Relaxed structures: I4/mmm PbF4(001) on Pm-3m BaSnO3(100)

1 cell of PbF4(001) on 1 of BaSnO3(100), with [010] along [010]; the film is strained by −3.7% and −3.7% in the plane and +0.4% along its normal. The learned potential PET-MAD placed the film on the substrate, for up to three pairs of terminations. DFT then relaxed up to 6 Å on each side of the interface, with the rest of the substrate held and the rest of the film rigid, and the same atoms of each slab alone.

The interface (5 Ba, 20 F, 15 O, 5 Pb and 5 Sn atoms), relaxed in r2SCAN+rVV10:
50
Lattice="4.1233 0 0 0 4.1233 0 0 0 53.76" pbc="T T F"
Sn 2.06 2.06 6.983
O 4.122 2.059 6.964
O 2.064 4.122 6.964
O 2.062 2.061 9.009
Ba 4.122 4.12 8.955
O 0.001 2.061 11.065
Sn 2.062 2.06 11.071
O 2.064 4.122 11.066
Ba 0 0 13.125
O 2.062 2.062 13.125
O 2.062 0 15.187
O 0 2.062 15.187
Sn 2.062 2.062 15.187
Ba 0 0 17.249
O 2.062 2.062 17.249
O 2.062 0 19.31
O 0 2.062 19.31
Sn 2.062 2.062 19.31
Ba 4.121 0.003 21.393
O 2.06 2.065 21.363
O 2.058 0.007 23.392
Sn 2.057 2.068 23.438
O 4.119 2.067 23.409
O 2.057 2.082 25.435
Ba 4.111 0.003 25.661
F 2.047 0.058 27.424
F 0.011 3.999 28.934
F 2.294 2.098 29.026
Pb 2.037 0.068 29.536
F 0.797 1.29 31.046
F 2.742 3.529 31.317
Pb 0.673 1.418 33.174
F 2.735 1.414 33.177
F 0.684 3.48 33.17
F 2.738 3.48 35.041
F 0.674 1.417 35.167
F 2.746 1.418 37.03
F 0.673 3.476 37.037
Pb 2.735 3.479 37.035
F 0.676 1.418 38.902
F 2.736 3.479 39.028
Pb 0.673 1.418 40.895
F 2.735 1.414 40.898
F 0.684 3.48 40.891
F 0.676 1.417 42.881
F 2.731 3.491 42.871
F 2.747 1.435 44.938
F 0.662 3.455 44.934
Pb 2.723 3.498 44.851
F 2.712 3.507 46.817

The strained slab of I4/mmm PbF4(001) alone (20 F and 5 Pb atoms), relaxed in r2SCAN+rVV10:
25
Lattice="4.1233 0 0 0 4.1233 0 0 0 33.6" pbc="T T F"
F 2.571 3.495 7.114
F 2.83 1.429 8.999
F 0.56 3.478 9.002
Pb 2.61 3.492 9.077
F 0.689 1.417 10.935
F 2.679 3.491 11.057
Pb 0.672 1.421 12.924
F 2.734 1.417 12.926
F 0.683 3.483 12.919
F 2.737 3.483 14.791
F 0.673 1.421 14.917
F 2.745 1.422 16.78
F 0.672 3.479 16.787
Pb 2.734 3.483 16.784
F 0.675 1.421 18.652
F 2.735 3.483 18.777
Pb 0.672 1.421 20.645
F 2.734 1.417 20.648
F 0.683 3.483 20.641
F 0.675 1.42 22.631
F 2.73 3.495 22.621
Pb 2.722 3.502 24.601
F 2.746 1.439 24.688
F 0.661 3.459 24.684
F 2.711 3.51 26.566

The interface (5 Ba, 20 F, 15 O, 5 Pb and 5 Sn atoms), relaxed in r2SCAN+rVV10:
50
Lattice="4.1233 0 0 0 4.1233 0 0 0 53.76" pbc="T T F"
O 2.059 2.06 6.832
Ba 0.001 4.122 6.956
O 0 2.06 8.892
Sn 2.061 2.059 8.871
O 2.062 4.122 8.892
O 2.061 2.062 10.941
Ba 4.121 4.12 10.97
O 2.062 0 13.005
O 0 2.062 13.005
Sn 2.062 2.062 13.005
Ba 0 0 15.066
O 2.062 2.062 15.066
O 2.062 0 17.128
O 0 2.062 17.128
Sn 2.062 2.062 17.128
Ba 0 0 19.189
O 2.062 2.062 19.189
O 0.002 2.061 21.224
O 2.063 4.122 21.224
Sn 2.063 2.061 21.256
O 2.065 2.059 23.304
Ba 0.003 4.121 23.329
O 0.004 2.059 25.265
O 2.066 4.12 25.265
Sn 2.066 2.059 25.398
F 2.074 2.053 27.433
F 1.909 0.005 29.105
F 4.12 2.217 29.105
Pb 2.087 2.038 29.619
F 3.355 0.769 31.201
F 1.435 2.694 31.437
F 1.397 0.661 33.282
Pb 3.459 0.665 33.28
F 3.47 2.727 33.276
F 1.4 2.727 35.147
F 3.46 0.664 35.273
F 1.408 0.665 37.136
Pb 1.397 2.726 37.141
F 3.459 2.723 37.143
F 3.462 0.665 39.008
F 1.398 2.726 39.134
F 1.397 0.661 41.004
Pb 3.459 0.665 41.001
F 3.47 2.727 40.997
F 3.462 0.664 42.987
F 1.394 2.738 42.977
F 1.409 0.682 45.044
Pb 1.385 2.745 44.957
F 3.448 2.702 45.04
F 1.374 2.754 46.922
